Computed properties of Na2MgSeS (I212121)

Na2MgSeS was derived from Na2MgSe2 (P-4m2; itself a randomly generated crystal) by replacing 50% of the Se by S in an ordered pattern.

How was it computed?
Structure relaxed by PBEsol in the program VASP. Also run on that structure: G0W0@PBE (VASP) and the hybrid PBE0 (VASP). Relaxed separately: the machine-learned potential MACE-MPA-0.

Computing times, on virtual CPUs of a shared Intel Xeon server
Method | k-points | One run
PBEsol (VASP) | 4×4×4 | 86 s on 1 CPU
LAK (VASP) | 4×4×4 | 4.1 min on 2 CPUs
PBE0 (VASP) | 2×2×2 | 2.5 min on 1 CPU
G0W0@PBE (VASP) | 2×2×2 | 16 min on 16 CPUs
MACE-MPA-0 | n/a | under 1 s on 1 CPU
One run is the wall time to compute the 10-atom cell from scratch, at fixed geometry with those k-points, plus any analysis of its bands, orbitals and charges, which differs between methods.

The G0W0@PBE gap is rough, as its k-mesh is coarse. The formation energy's elemental references include the S8 molecule.

Where are the atoms?
Orthorhombic, I212121 (No. 24), with a = 6.315 Å, b = 6.330 Å, c = 13.033 Å
Na 4a (0.723, 0, 1/4), 4b (1/4, 0.500, 0)
Mg 4b (1/4, 0.009, 0)
S 4c (0, 1/4, 0.8985)
Se 4c (0, 1/4, 0.3863)

What is known of its stability?
At 0 K, PBEsol finds no imaginary vibration at the zone centre.

What does the calculation predict?
Property | Method and value
Band gap (eV) | PBEsol gives 2.42, G0W0@PBE gives 4.13, PBE0 gives 4.20
Formation energy (eV/atom) | PBEsol gives −1.077, MACE-MPA-0 gives −1.113
Volume per atom (Å³) | PBEsol gives 26.05, MACE-MPA-0 gives 27.25
Mean static permittivity | PBEsol gives 7.0
Bulk modulus (GPa) | PBEsol gives 26, MACE-MPA-0 gives 26
Harmonic-mean electron mass (m_e) | PBEsol gives 0.264
Mean electronic permittivity | PBEsol gives 3.74
Shear modulus (GPa) | PBEsol gives 11, MACE-MPA-0 gives 13
Debye temperature from elasticity (K) | PBEsol gives 249, MACE-MPA-0 gives 264

In PBEsol the gap is nearly direct in this ordered cell; the valence edge is mainly Se p.